Relaxed structures from a DFT study of the etch step *MoCl2 + *Cl → MoCl3(g) (the Mo is an adatom, and takes Cl from the terrace) on Mo(110) with 3.6 Cl per nm² on its terrace

They can include metastable forms and reference structures, such as a clean host or a free molecule. Learned potentials proposed many of the starting structures, and made any amorphous part.

A slab (Cl6Mo65), relaxed in r2SCAN+rVV10 with the first 32 atoms held:
71
Lattice="10.8912 0 0 -3.6304 10.2683 0 0 0 22.5" pbc="T T F"
Mo 0.908 1.284 6
Mo 3.63 1.284 6
Mo 6.353 1.284 6
Mo 9.076 1.284 6
Mo 0 3.851 6
Mo 2.723 3.851 6
Mo 5.446 3.851 6
Mo 8.168 3.851 6
Mo -0.908 6.418 6
Mo 1.815 6.418 6
Mo 4.538 6.418 6
Mo 7.261 6.418 6
Mo -1.815 8.985 6
Mo 0.908 8.985 6
Mo 3.63 8.985 6
Mo 6.353 8.985 6
Mo 0 0 8.223
Mo 2.723 0 8.223
Mo 5.446 0 8.223
Mo 8.168 0 8.223
Mo -0.908 2.567 8.223
Mo 1.815 2.567 8.223
Mo 4.538 2.567 8.223
Mo 7.261 2.567 8.223
Mo -1.815 5.134 8.223
Mo 0.908 5.134 8.223
Mo 3.63 5.134 8.223
Mo 6.353 5.134 8.223
Mo -2.723 7.701 8.223
Mo 0 7.701 8.223
Mo 2.723 7.701 8.223
Mo 5.446 7.701 8.223
Mo 2.708 3.829 10.445
Mo 5.471 3.848 10.43
Mo 1.81 6.393 10.443
Mo 4.541 6.438 10.442
Mo 7.248 6.413 10.44
Mo 0.889 8.986 10.437
Mo 3.654 9.027 10.405
Mo 0.924 1.263 10.482
Mo 3.64 1.278 10.46
Mo 6.344 1.289 10.455
Mo 9.066 1.309 10.483
Mo -0.016 3.846 10.459
Mo 8.159 3.868 10.471
Mo -0.905 6.416 10.454
Mo -1.809 8.965 10.465
Mo 6.367 8.993 10.451
Mo 2.695 7.781 12.539
Mo 5.453 0.004 12.62
Mo 10.789 0.034 12.634
Mo -0.803 2.53 12.622
Mo 1.735 2.616 12.623
Mo 4.532 2.551 12.596
Mo 3.653 5.08 12.598
Mo 6.317 5.118 12.637
Mo 9 5.181 12.575
Mo -2.693 7.669 12.585
Mo 5.399 7.694 12.621
Mo 4.614 10.204 12.604
Mo 7.157 2.596 12.7
Mo 0.992 5.135 12.692
Mo 0.018 7.688 12.656
Mo -0.822 10.189 12.691
Cl 3.112 1.776 14.536
Cl 8.81 3.531 14.512
Mo 2.662 6.391 14.467
Cl -2.48 9.287 14.531
Cl 6.905 0.76 14.552
Cl 5.15 6.156 14.754
Cl 0.275 6.303 14.886

A slab (Cl6Mo65), relaxed in r2SCAN+rVV10 with the first 32 atoms held:
71
Lattice="10.8912 0 0 -3.6304 10.2683 0 0 0 22.5" pbc="T T F"
Mo 0.908 1.284 6
Mo 3.63 1.284 6
Mo 6.353 1.284 6
Mo 9.076 1.284 6
Mo 0 3.851 6
Mo 2.723 3.851 6
Mo 5.446 3.851 6
Mo 8.168 3.851 6
Mo -0.908 6.418 6
Mo 1.815 6.418 6
Mo 4.538 6.418 6
Mo 7.261 6.418 6
Mo -1.815 8.985 6
Mo 0.908 8.985 6
Mo 3.63 8.985 6
Mo 6.353 8.985 6
Mo 0 0 8.223
Mo 2.723 0 8.223
Mo 5.446 0 8.223
Mo 8.168 0 8.223
Mo -0.908 2.567 8.223
Mo 1.815 2.567 8.223
Mo 4.538 2.567 8.223
Mo 7.261 2.567 8.223
Mo -1.815 5.134 8.223
Mo 0.908 5.134 8.223
Mo 3.63 5.134 8.223
Mo 6.353 5.134 8.223
Mo -2.723 7.701 8.223
Mo 0 7.701 8.223
Mo 2.723 7.701 8.223
Mo 5.446 7.701 8.223
Mo 6.343 1.291 10.449
Mo 2.701 3.826 10.445
Mo 5.469 3.85 10.432
Mo 4.525 6.433 10.447
Mo 0.892 8.975 10.43
Mo 3.652 9.016 10.409
Mo 0.911 1.288 10.45
Mo 3.631 1.274 10.458
Mo 9.064 1.315 10.478
Mo -0.016 3.848 10.461
Mo 8.163 3.868 10.467
Mo -0.904 6.418 10.455
Mo 1.811 6.397 10.452
Mo 7.234 6.442 10.471
Mo -1.818 8.968 10.453
Mo 6.357 8.993 10.459
Mo 5.469 0.011 12.616
Mo 10.813 0.02 12.604
Mo -0.813 2.509 12.621
Mo 1.738 2.602 12.632
Mo 4.518 2.558 12.587
Mo 3.642 5.087 12.614
Mo 6.316 5.104 12.601
Mo 8.988 5.173 12.58
Mo -2.665 7.652 12.608
Mo 2.711 7.777 12.556
Mo -0.828 10.231 12.596
Mo 4.547 10.242 12.575
Mo 7.156 2.591 12.717
Mo 0.991 5.139 12.693
Mo -0.064 7.745 12.669
Mo 5.399 7.76 12.712
Cl 3.076 1.664 14.529
Cl 8.812 3.512 14.513
Mo 2.543 6.385 14.472
Cl 6.894 0.774 14.572
Cl 7.063 8.652 14.558
Cl 4.998 5.951 14.734
Cl 0.164 6.32 14.859

A slab (Cl6Mo65), relaxed in r2SCAN+rVV10 with the first 32 atoms held:
71
Lattice="10.8912 0 0 -3.6304 10.2683 0 0 0 22.5" pbc="T T F"
Mo 0.908 1.284 6
Mo 3.63 1.284 6
Mo 6.353 1.284 6
Mo 9.076 1.284 6
Mo 0 3.851 6
Mo 2.723 3.851 6
Mo 5.446 3.851 6
Mo 8.168 3.851 6
Mo -0.908 6.418 6
Mo 1.815 6.418 6
Mo 4.538 6.418 6
Mo 7.261 6.418 6
Mo -1.815 8.985 6
Mo 0.908 8.985 6
Mo 3.63 8.985 6
Mo 6.353 8.985 6
Mo 0 0 8.223
Mo 2.723 0 8.223
Mo 5.446 0 8.223
Mo 8.168 0 8.223
Mo -0.908 2.567 8.223
Mo 1.815 2.567 8.223
Mo 4.538 2.567 8.223
Mo 7.261 2.567 8.223
Mo -1.815 5.134 8.223
Mo 0.908 5.134 8.223
Mo 3.63 5.134 8.223
Mo 6.353 5.134 8.223
Mo -2.723 7.701 8.223
Mo 0 7.701 8.223
Mo 2.723 7.701 8.223
Mo 5.446 7.701 8.223
Mo 0.893 1.26 10.422
Mo 3.636 1.291 10.44
Mo 6.336 1.296 10.425
Mo 2.723 3.85 10.442
Mo 5.44 3.842 10.439
Mo -0.917 6.424 10.428
Mo 4.555 6.439 10.422
Mo 9.07 1.284 10.456
Mo -0.007 3.843 10.463
Mo 8.164 3.843 10.461
Mo 1.821 6.427 10.464
Mo 7.269 6.406 10.469
Mo -1.801 8.981 10.469
Mo 0.913 8.991 10.462
Mo 3.628 8.99 10.456
Mo 6.379 8.966 10.485
Mo 2.698 0.013 12.586
Mo 10.82 0.069 12.614
Mo -0.862 2.502 12.634
Mo 1.832 2.573 12.61
Mo 7.247 2.616 12.599
Mo -1.788 5.109 12.614
Mo 3.63 5.116 12.61
Mo 6.333 5.152 12.586
Mo 0.032 7.686 12.613
Mo 2.798 7.679 12.635
Mo 5.357 7.745 12.614
Mo 4.566 10.248 12.567
Mo 1.765 10.264 12.599
Mo 4.614 2.513 12.675
Mo 0.849 5.174 12.669
Mo -2.61 7.622 12.716
Cl 8.718 3.436 14.549
Mo 2.719 3.853 14.517
Cl 6.61 6.75 14.533
Cl 1.481 8.604 14.549
Cl -2.346 9.488 14.534
Cl 4.569 2.546 15.218
Cl 0.872 5.159 15.215

A slab (Cl3Mo64), relaxed in r2SCAN+rVV10 with the first 32 atoms held:
67
Lattice="10.8912 0 0 -3.6304 10.2683 0 0 0 22.5" pbc="T T F"
Mo 0.908 1.284 6
Mo 3.63 1.284 6
Mo 6.353 1.284 6
Mo 9.076 1.284 6
Mo 0 3.851 6
Mo 2.723 3.851 6
Mo 5.446 3.851 6
Mo 8.168 3.851 6
Mo -0.908 6.418 6
Mo 1.815 6.418 6
Mo 4.538 6.418 6
Mo 7.261 6.418 6
Mo -1.815 8.985 6
Mo 0.908 8.985 6
Mo 3.63 8.985 6
Mo 6.353 8.985 6
Mo 0 0 8.223
Mo 2.723 0 8.223
Mo 5.446 0 8.223
Mo 8.168 0 8.223
Mo -0.908 2.567 8.223
Mo 1.815 2.567 8.223
Mo 4.538 2.567 8.223
Mo 7.261 2.567 8.223
Mo -1.815 5.134 8.223
Mo 0.908 5.134 8.223
Mo 3.63 5.134 8.223
Mo 6.353 5.134 8.223
Mo -2.723 7.701 8.223
Mo 0 7.701 8.223
Mo 2.723 7.701 8.223
Mo 5.446 7.701 8.223
Mo 3.65 1.291 10.435
Mo 6.355 1.297 10.437
Mo 9.075 1.278 10.444
Mo 5.448 3.835 10.438
Mo -0.001 3.851 10.445
Mo -0.927 6.41 10.439
Mo 0.911 1.279 10.462
Mo 8.164 3.846 10.455
Mo 2.725 3.852 10.452
Mo 1.811 6.431 10.455
Mo 4.542 6.413 10.46
Mo 7.26 6.408 10.465
Mo -1.805 8.983 10.465
Mo 0.909 8.991 10.462
Mo 3.623 8.992 10.453
Mo 6.371 8.968 10.485
Mo 2.691 0.035 12.6
Mo 5.392 0.007 12.613
Mo 10.819 0.065 12.625
Mo 4.551 2.543 12.575
Mo -0.9 2.565 12.589
Mo 1.826 2.578 12.57
Mo 7.259 2.583 12.577
Mo -1.75 5.105 12.579
Mo 0.911 5.125 12.582
Mo 3.609 5.125 12.567
Mo 6.386 5.101 12.609
Mo 2.798 7.65 12.637
Mo 0.021 7.664 12.612
Mo 5.359 7.747 12.615
Mo 4.561 10.264 12.575
Mo -2.623 7.663 12.695
Cl 6.612 6.738 14.514
Cl 1.474 8.586 14.532
Cl -2.342 9.492 14.542

A slab (Cl6Mo65), relaxed in r2SCAN+rVV10 with the first 32 atoms held:
71
Lattice="10.8912 0 0 -3.6304 10.2683 0 0 0 22.5" pbc="T T F"
Mo 0.908 1.284 6
Mo 3.63 1.284 6
Mo 6.353 1.284 6
Mo 9.076 1.284 6
Mo 0 3.851 6
Mo 2.723 3.851 6
Mo 5.446 3.851 6
Mo 8.168 3.851 6
Mo -0.908 6.418 6
Mo 1.815 6.418 6
Mo 4.538 6.418 6
Mo 7.261 6.418 6
Mo -1.815 8.985 6
Mo 0.908 8.985 6
Mo 3.63 8.985 6
Mo 6.353 8.985 6
Mo 0 0 8.223
Mo 2.723 0 8.223
Mo 5.446 0 8.223
Mo 8.168 0 8.223
Mo -0.908 2.567 8.223
Mo 1.815 2.567 8.223
Mo 4.538 2.567 8.223
Mo 7.261 2.567 8.223
Mo -1.815 5.134 8.223
Mo 0.908 5.134 8.223
Mo 3.63 5.134 8.223
Mo 6.353 5.134 8.223
Mo -2.723 7.701 8.223
Mo 0 7.701 8.223
Mo 2.723 7.701 8.223
Mo 5.446 7.701 8.223
Mo 2.703 3.851 10.41
Mo 8.156 3.859 10.423
Mo 4.554 6.406 10.426
Mo 0.901 8.989 10.434
Mo 6.346 9.003 10.41
Mo 0.914 1.279 10.463
Mo 3.628 1.267 10.47
Mo 6.35 1.274 10.468
Mo 9.053 1.295 10.454
Mo 5.437 3.83 10.46
Mo -0.019 3.868 10.453
Mo -0.9 6.424 10.468
Mo 1.817 6.421 10.479
Mo 7.277 6.432 10.46
Mo -1.801 8.992 10.47
Mo 3.628 8.982 10.479
Mo 5.418 0.038 12.638
Mo 8.233 0.005 12.621
Mo 10.843 0.058 12.559
Mo 1.745 2.593 12.559
Mo 4.517 2.597 12.575
Mo 9.92 2.612 12.565
Mo 0.924 5.072 12.621
Mo 6.394 5.106 12.584
Mo 3.582 5.154 12.647
Mo -0.045 7.715 12.639
Mo 2.752 7.68 12.606
Mo 5.411 7.74 12.647
Mo 8.133 7.711 12.575
Mo -0.812 10.201 12.642
Mo 7.288 2.542 12.7
Mo -1.782 5.117 12.698
Cl 1.465 0.889 14.495
Mo 5.177 5.965 14.501
Cl 6.912 0.747 14.588
Cl -0.216 6.068 14.589
Cl 7.45 4.356 14.736
Cl 3.922 3.855 14.85
Cl 6.747 7.852 14.851

A slab (Cl6Mo65), relaxed in r2SCAN+rVV10 with the first 32 atoms held:
71
Lattice="10.8912 0 0 -3.6304 10.2683 0 0 0 22.5" pbc="T T F"
Mo 0.908 1.284 6
Mo 3.63 1.284 6
Mo 6.353 1.284 6
Mo 9.076 1.284 6
Mo 0 3.851 6
Mo 2.723 3.851 6
Mo 5.446 3.851 6
Mo 8.168 3.851 6
Mo -0.908 6.418 6
Mo 1.815 6.418 6
Mo 4.538 6.418 6
Mo 7.261 6.418 6
Mo -1.815 8.985 6
Mo 0.908 8.985 6
Mo 3.63 8.985 6
Mo 6.353 8.985 6
Mo 0 0 8.223
Mo 2.723 0 8.223
Mo 5.446 0 8.223
Mo 8.168 0 8.223
Mo -0.908 2.567 8.223
Mo 1.815 2.567 8.223
Mo 4.538 2.567 8.223
Mo 7.261 2.567 8.223
Mo -1.815 5.134 8.223
Mo 0.908 5.134 8.223
Mo 3.63 5.134 8.223
Mo 6.353 5.134 8.223
Mo -2.723 7.701 8.223
Mo 0 7.701 8.223
Mo 2.723 7.701 8.223
Mo 5.446 7.701 8.223
Mo 2.717 3.844 10.404
Mo 8.159 3.857 10.423
Mo 4.555 6.406 10.425
Mo 0.903 8.988 10.435
Mo 6.358 8.992 10.404
Mo 0.91 1.282 10.461
Mo 3.635 1.266 10.459
Mo 6.35 1.282 10.471
Mo 9.059 1.295 10.46
Mo 5.437 3.831 10.462
Mo -0.016 3.863 10.46
Mo -0.907 6.421 10.471
Mo 1.816 6.421 10.478
Mo 7.276 6.432 10.462
Mo -1.797 8.986 10.459
Mo 3.628 8.982 10.478
Mo 0.012 0.029 12.555
Mo 5.427 0.026 12.641
Mo 1.792 2.546 12.555
Mo 4.477 2.583 12.599
Mo 9.926 2.608 12.605
Mo 0.927 5.106 12.595
Mo 6.408 5.095 12.59
Mo 3.589 5.154 12.643
Mo -0.032 7.71 12.641
Mo 2.762 7.674 12.613
Mo 5.413 7.734 12.642
Mo 8.133 7.753 12.599
Mo -0.812 10.201 12.596
Mo 4.571 10.26 12.594
Mo 7.307 2.537 12.693
Mo -1.771 5.101 12.694
Cl 0.351 1.677 14.52
Mo 5.166 5.975 14.498
Cl 6.914 0.76 14.58
Cl -0.228 6.063 14.581
Cl 7.435 4.369 14.759
Cl 3.903 3.866 14.854
Cl 6.733 7.869 14.854

A slab (Cl6Mo65), relaxed in r2SCAN+rVV10 with the first 32 atoms held:
71
Lattice="10.8912 0 0 -3.6304 10.2683 0 0 0 22.5" pbc="T T F"
Mo 0.908 1.284 6
Mo 3.63 1.284 6
Mo 6.353 1.284 6
Mo 9.076 1.284 6
Mo 0 3.851 6
Mo 2.723 3.851 6
Mo 5.446 3.851 6
Mo 8.168 3.851 6
Mo -0.908 6.418 6
Mo 1.815 6.418 6
Mo 4.538 6.418 6
Mo 7.261 6.418 6
Mo -1.815 8.985 6
Mo 0.908 8.985 6
Mo 3.63 8.985 6
Mo 6.353 8.985 6
Mo 0 0 8.223
Mo 2.723 0 8.223
Mo 5.446 0 8.223
Mo 8.168 0 8.223
Mo -0.908 2.567 8.223
Mo 1.815 2.567 8.223
Mo 4.538 2.567 8.223
Mo 7.261 2.567 8.223
Mo -1.815 5.134 8.223
Mo 0.908 5.134 8.223
Mo 3.63 5.134 8.223
Mo 6.353 5.134 8.223
Mo -2.723 7.701 8.223
Mo 0 7.701 8.223
Mo 2.723 7.701 8.223
Mo 5.446 7.701 8.223
Mo 2.736 3.837 10.431
Mo 8.16 3.848 10.404
Mo -0.909 6.417 10.443
Mo 7.286 6.439 10.407
Mo 0.91 8.986 10.425
Mo 6.351 8.972 10.432
Mo 0.903 1.281 10.458
Mo 3.637 1.268 10.464
Mo 6.337 1.302 10.491
Mo 9.065 1.282 10.47
Mo -0.002 3.846 10.459
Mo 5.427 3.849 10.454
Mo 1.805 6.426 10.463
Mo 4.549 6.429 10.464
Mo -1.802 8.993 10.463
Mo 3.618 8.998 10.464
Mo 0.026 0.025 12.608
Mo 5.444 0.011 12.643
Mo 1.804 2.542 12.583
Mo 9.909 2.591 12.597
Mo -1.763 5.105 12.597
Mo 0.886 5.091 12.576
Mo 6.457 5.076 12.57
Mo -0.033 7.684 12.633
Mo 2.668 7.697 12.636
Mo 8.128 7.748 12.553
Mo 5.428 7.757 12.595
Mo -0.813 10.201 12.577
Mo 4.603 10.205 12.594
Mo 7.237 2.597 12.671
Mo 3.573 5.167 12.654
Mo 4.441 2.593 12.758
Cl 7.006 0.818 14.534
Cl 0.327 1.692 14.532
Mo 5.058 4.667 14.532
Cl -0.391 6.028 14.562
Cl 6.473 6.785 14.702
Cl 3.101 6.401 14.889
Cl 4.231 2.543 15.251
